Relaxed surfaces of Ge2ZrHfO8 (I-4)

Miller indices refer to the conventional cell with roughly a = 4.9 Å, c = 10.5 Å. A slab's termination, or an adsorbate's site, needn't be the most stable one. Unless it was free, the lattice is the bulk crystal's, which may come from another functional.

A (111) slab (14 Ge, 7 Hf, 56 O and 7 Zr atoms), relaxed in PBEsol with the first 34 atoms held:
84
Lattice="6.8731 0 0 -3.4366 11.057 0 0 0 26.7682" pbc="T T F"
Ge -1.718 8.026 11.338
Hf 1.718 8.026 11.338
O 1.401 3.382 11.421
O -0.196 7.103 11.37
O 3.111 9.754 11.691
O 5.472 3.26 11.793
O 1.92 5.927 12.117
O 0.325 9.629 12.074
Zr 0 4.994 12.154
Ge 3.437 4.994 12.154
O 3.632 1.238 12.4
O 4.954 5.725 12.735
O -0.196 1.041 13.003
Hf 1.718 1.963 12.971
Ge 5.155 1.963 12.971
O -2.036 8.376 13.054
O 3.111 3.692 13.324
O 2.036 8.255 13.426
O 0.325 3.566 13.707
Ge 0 9.989 13.787
Zr 3.437 9.989 13.787
O -1.517 10.921 13.75
O 0.196 6.232 14.033
O 1.517 10.719 14.369
O 3.241 6.035 14.637
Hf -1.718 6.958 14.604
Ge 1.718 6.958 14.604
O 4.837 2.314 14.687
O -0.325 8.686 14.957
O 2.036 2.192 15.06
O 3.762 8.561 15.34
Ge 0 3.926 15.421
Zr 3.437 3.926 15.421
O 5.356 4.859 15.383
O 0.652 8.71 7.338
O 3.598 7.877 7.749
Hf -1.28 9.018 8.147
O 4.615 4.35 8.176
Ge 2.121 8.833 8.301
O -0.619 10.81 8.436
O -1.045 6.822 8.453
O 1.712 4.64 8.593
O 3.472 10.164 8.679
Zr 3.731 5.936 8.842
O 0.103 2.44 9.036
Ge 0.36 5.865 8.985
O 1.71 6.986 9.312
O 3.185 2.204 9.551
Ge 1.616 3.047 9.644
Hf 5.126 3.082 9.695
O 1.34 9.388 9.845
O -0.456 4.832 10.147
O -1.344 9.222 10.122
Zr 3.355 0.021 10.337
O 5.292 0.92 10.256
Ge 3.328 10.96 10.328
O 3.725 4.631 10.463
O 3.728 7.274 10.637
O 1.405 0.689 10.89
O 0.301 0.208 15.867
O 1.416 4.684 16.134
O 1.437 7.306 16.3
Hf 5.228 0.877 16.381
Ge 1.815 0.992 16.424
O 3.303 0.002 16.488
O -0.365 2.705 16.616
O -1.288 7.125 16.602
O 3.849 2.582 16.921
Zr 0.026 8.865 17.091
Ge 3.531 8.906 17.112
O 1.974 9.771 17.187
O 3.434 4.983 17.457
O -1.836 9.529 17.724
Ge 4.788 6.101 17.778
Hf 1.426 5.997 17.9
O 1.697 1.789 18.072
O 3.425 7.319 18.172
O 5.756 1.145 18.312
O -0.67 5.147 18.288
Ge 3.015 3.123 18.455
Zr -0.488 2.914 18.623
O 0.533 7.603 18.583
O 1.56 4.104 18.996
O 4.466 3.242 19.445

A (001) slab (4 Ge, 2 Hf, 16 O and 2 Zr atoms), relaxed in PBEsol with the first 8 atoms held:
24
Lattice="4.86 0 0 0 4.86 0 0 0 24.6236" pbc="T T F"
Ge 2.43 0 11.002
Hf 0 2.43 11.002
O 3.731 0.852 11.869
O 1.129 4.008 11.869
O 1.127 1.587 12.755
O 3.733 3.273 12.755
Zr 0 0 13.629
Ge 2.43 2.43 13.629
O 1.238 1.044 7.49
O 3.622 3.816 7.49
Ge 0 0 8.235
Zr 2.43 2.43 8.446
O 3.972 1.252 9.185
O 0.888 3.608 9.185
O 1.575 1.325 10.178
O 3.285 3.535 10.178
O 3.273 1.098 14.455
O 1.587 3.762 14.455
O 0.896 1.188 15.461
O 3.964 3.673 15.461
Hf 2.43 0 16.17
Ge 0 2.43 16.418
O 3.617 1.371 17.139
O 1.243 3.489 17.139

A (103) slab (8 Ge, 4 Hf, 32 O and 4 Zr atoms), relaxed in PBEsol with the first 18 atoms held:
48
Lattice="4.86 0 0 -2.43 8.9865 0 0 0 26.0789" pbc="T T F"
O 1.127 0.929 11.039
O -0.843 6.691 11.207
Zr 2.43 8.116 11.257
Hf 0 2.638 11.968
O 3.282 4.06 12.011
O 3.731 0.851 12.187
O 0.843 4.577 12.73
Ge 0 6.145 12.678
O 1.303 7.34 12.895
O -1.301 8.455 13.184
O 1.578 2.229 13.331
Ge 2.43 0.666 13.389
O -1.303 5.973 13.881
O 4.018 2.748 14.049
Zr 2.43 4.174 14.099
Hf 2.43 7.681 14.81
O 3.282 0.118 14.853
O 1.301 5.894 15.029
O 4.273 1.286 7.517
O 0.912 7.415 7.472
O 0.678 4.817 7.92
Ge 1.932 8.658 8.096
O 1.744 1.915 8.405
Zr 0.072 3.059 8.499
Hf 0.014 6.399 8.982
O -1.574 7.933 9.029
O 3.531 4.775 9.206
Ge 2.408 1.251 9.842
O 0.94 8.698 9.769
O 3.769 2.349 10.143
O 1.086 3.499 10.38
O 1.534 6.213 10.427
Ge 2.431 4.655 10.556
Ge -0.005 2.142 15.507
O 0.88 0.582 15.64
O 1.354 3.292 15.7
O 3.531 4.464 15.929
Ge 0.029 5.572 16.231
O -0.954 7.094 16.296
O 3.761 2.057 16.866
O 1.567 7.83 17.039
Zr 2.399 0.412 17.126
Hf 2.366 3.749 17.538
O 0.713 4.898 17.653
Ge 2.917 7.103 17.967
O 1.761 1.988 18.168
O 3.043 5.481 18.53
O -0.94 8.35 18.618

A (100) slab (10 Ge, 5 Hf, 40 O and 5 Zr atoms), relaxed in PBEsol with the first 20 atoms held:
60
Lattice="4.86 0 0 0 10.5094 0 0 0 26.9779" pbc="T T F"
O 3.559 1.761 11.911
O 1.127 6.129 11.901
O 1.578 8.749 12.188
O 4.018 9.635 12.186
O 0.852 3.494 12.36
O 3.273 4.38 12.362
O 1.303 0.875 12.646
O 3.731 7.015 12.637
Ge 0 0 13.489
Hf 2.43 2.627 13.489
Zr 0 5.255 13.489
Ge 2.43 7.882 13.489
O 3.557 0.875 14.331
O 1.129 7.015 14.341
O 4.008 3.494 14.618
O 1.587 4.38 14.616
O 3.282 8.749 14.79
O 0.843 9.635 14.792
O 1.301 1.761 15.067
O 3.733 6.129 15.076
O 3.633 3.352 7.525
O 1.209 4.486 7.53
O 0.934 1.2 7.627
O 3.344 6.691 7.618
Zr 4.372 5.006 8.305
Hf 1.952 2.852 8.352
Ge 0.111 0.563 9.007
Ge 2.54 7.315 9.016
O 3.263 0.802 9.297
O 0.833 7.09 9.316
O 3.186 3.591 9.986
O 0.762 4.272 9.983
O 3.251 8.647 9.96
O 0.811 9.735 9.955
O 0.885 1.806 10.145
O 3.314 6.064 10.141
Ge 4.605 2.954 11.026
Ge 2.172 4.927 11.023
Hf 0.01 7.889 11.078
Zr 2.437 10.504 11.075
Hf 4.85 7.889 15.9
Zr 2.423 10.504 15.903
Ge 0.255 2.954 15.952
Ge 2.688 4.927 15.955
O 3.975 1.806 16.833
O 1.546 6.064 16.837
O 1.674 3.591 16.992
O 4.099 4.272 16.995
O 1.609 8.647 17.018
O 4.049 9.735 17.023
O 1.597 0.802 17.68
O 4.027 7.09 17.662
Ge 4.749 0.563 17.97
Ge 2.32 7.315 17.962
Hf 2.908 2.852 18.626
Zr 0.488 5.006 18.672
O 3.926 1.2 19.351
O 3.652 4.486 19.447
O 1.516 6.691 19.359
O 1.227 3.352 19.453

A (112) slab (8 Ge, 4 Hf, 32 O and 4 Zr atoms), relaxed in PBEsol with the first 22 atoms held:
48
Lattice="6.2787 0 0 0 6.8731 0 0 0 25.8835" pbc="T T F"
O 2.817 1.401 10.704
O 0.707 3.241 10.763
O 0.359 0.196 11.295
Zr 4.398 0 11.504
Ge 1.258 1.718 11.504
Ge 4.398 3.437 11.504
Hf 1.258 5.155 11.504
O 5.308 4.954 11.71
O 4.952 1.92 12.255
O 2.835 3.762 12.294
O 2.615 6.548 12.631
O 1.151 2.036 13.252
O 0.936 4.837 13.58
O 5.104 6.677 13.639
O 4.757 3.632 14.171
Ge 2.517 0 14.38
Hf 5.656 1.718 14.38
Zr 2.517 3.437 14.38
Ge 5.656 5.155 14.38
O 3.427 1.517 14.586
O 3.071 5.356 15.131
O 0.954 0.325 15.17
O 4.816 2.402 7.527
O 2.773 6.766 7.806
O 5.018 5.245 7.973
O 2.306 3.673 8.16
O 0.808 1.376 8.537
Ge 3.206 5.234 8.541
Hf 3.23 1.751 8.579
Zr 6.178 3.351 8.62
Ge 6.139 6.714 8.726
O 0.712 5.327 9.375
O 4.747 0.537 9.533
O 4.461 3.198 9.77
O 3.077 5.471 10.34
O 0.692 3.122 15.544
O 5.572 5.389 16.114
O 5.312 1.205 16.345
O 3.067 3.267 16.52
Ge 3.917 1.873 17.162
Hf 3.869 5.227 17.24
Ge 0.57 3.363 17.343
Zr 0.533 6.84 17.337
O 2.99 0.331 17.351
O 1.494 4.909 17.719
O 5.036 3.37 17.908
O 1.01 1.839 18.089
O 5.242 6.188 18.363

A (323) slab (18 Ge, 9 Hf, 72 O and 9 Zr atoms), relaxed in PBEsol with the first 40 atoms held:
108
Lattice="9.3092 0 0 4.6457 10.5981 0 0 0 26.257" pbc="T T F"
Zr 7.612 6.693 11.084
O 10.404 2.98 11.209
O 6.085 0.924 11.274
Hf 4.226 7.808 11.398
O 4.261 5.569 11.589
O 2.869 1.022 11.704
Ge 10.149 8.923 11.713
O 5.032 9.746 11.728
O 9.403 7.341 12.047
O 11.883 9.205 12.007
Ge 6.763 10.039 12.027
O 8.009 2.806 12.145
Zr 8.041 0.556 12.342
O 11.16 5.385 12.532
O 6.169 7.442 12.467
Hf 4.655 1.672 12.656
O 9.336 10.03 12.847
Ge 1.269 2.787 12.971
O 5.461 3.61 12.986
O 7.944 5.484 12.962
O 9.832 1.205 13.305
O 3.003 3.069 13.265
Ge 7.192 3.902 13.285
O 3.774 7.267 13.403
Zr 3.806 5.018 13.6
O 6.598 1.306 13.725
O 6.925 9.847 13.79
Hf 9.729 6.133 13.914
O 9.764 3.894 14.105
Ge 6.343 7.249 14.229
O 10.536 8.071 14.244
O 13.018 9.945 14.22
O 8.077 7.531 14.523
Ge 12.266 8.364 14.543
O 5.597 5.666 14.563
O 4.203 1.131 14.661
Zr 8.88 9.479 14.858
O 7.354 3.711 15.048
O 11.672 5.767 14.983
Hf 5.494 10.595 15.172
O 9.639 8.948 7.525
O 3.791 7.2 7.567
O 6.604 8.63 7.599
O 3.011 3.125 7.791
O 10.698 6.332 7.869
Hf 3.143 5.057 7.954
O 8.43 4.35 8.186
Ge 5.237 7.898 8.332
Zr 11.303 8.617 8.426
O 6.935 0.066 8.478
Ge 9.138 5.85 8.509
O 9.728 2.141 8.657
O 4.883 5.044 8.797
Hf 8.136 9.373 8.827
O 4.191 9.302 8.932
O 4.221 0.799 9.049
Ge 9.421 0.423 9.11
O 8.178 7.198 9.108
O 1.874 0.202 9.251
O 6.621 2.713 9.294
Ge 5.93 1.125 9.48
Zr 2.588 2.242 9.576
O 2.416 4.506 9.703
Hf 8.439 3.223 10.02
O 5.613 7.314 9.983
O 10.001 9.09 9.97
O 11.847 7.203 10.257
Ge 5.155 4.431 10.421
O 9.379 5.386 10.355
O 8.5 1.073 10.455
O 4.298 2.898 10.718
O 6.866 4.814 10.7
Ge 11.098 5.675 10.842
O 7.62 8.943 10.887
Ge 6.671 1.038 15.422
O 5.485 8.352 15.362
O 1.606 1.869 15.566
O 4.167 3.784 15.55
Ge 3.316 2.248 15.836
O 9.272 5.62 15.793
O 8.401 1.295 15.897
O 10.579 10.099 16.004
Zr 9.335 3.466 16.25
O 12.392 8.209 16.288
O 7.478 10.002 16.266
O 6.067 2.215 16.565
Hf 5.873 4.463 16.644
Ge 2.518 5.584 16.784
O 1.836 3.992 16.985
O 6.589 6.482 16.981
Ge 8.351 6.276 17.128
O 4.953 10.103 17.146
O 4.237 5.882 17.192
O 8.922 8.01 17.237
O 3.603 1.644 17.467
Zr 4.959 7.923 17.46
O 8.034 4.561 17.6
Ge 8.636 0.832 17.746
O 10.823 6.648 17.786
Hf 11.096 8.696 17.797
Ge 7.884 9.394 17.905
O 9.32 2.336 18.099
Zr 5.331 1.673 18.344
O 7.076 0.333 18.373
O 5.455 3.595 18.457
O 12.768 8.352 18.728
O 6.536 8.652 18.66
O 9.346 10.047 18.674

A (101) slab (6 Ge, 3 Hf, 24 O and 3 Zr atoms), relaxed in PBEsol with the first 12 atoms held:
36
Lattice="4.86 0 0 -2.43 5.7894 0 0 0 27.1942" pbc="T T F"
Zr 0 2.729 11.945
O -1.129 4.685 11.911
O 4.008 0.658 12.231
O 1.587 1.462 12.601
Ge 2.43 5.114 13.048
O 1.129 3.97 13.458
O -1.127 2.857 13.754
Ge 2.43 1.709 14.151
O -1.578 5.355 14.593
O 3.273 0.369 14.966
O 1.127 2.15 15.283
Hf 0 4.094 15.254
O 1.013 0.35 7.251
O -0.674 2.699 7.669
Zr -0.135 4.618 7.816
O 1.676 3.647 8.131
Ge 0.049 1.268 8.406
O 3.445 0.305 8.92
O -1.119 4.769 9.505
Ge 2.355 3.602 9.72
O 0.907 1.588 9.986
O 3.27 2.364 10.597
Hf 2.439 0.342 10.827
O 1.132 4.184 10.877
O 3.726 2.658 16.32
Zr -0.01 0.694 16.374
O 1.576 4.46 16.603
O -0.907 5.229 17.229
Ge 2.512 3.243 17.486
O 1.121 2.071 17.695
O 3.846 0.73 18.306
Ge -0.051 5.546 18.82
O 3.194 3.176 19.071
Hf 0.14 2.199 19.363
O 0.677 4.119 19.549
O 1.409 0.696 19.956
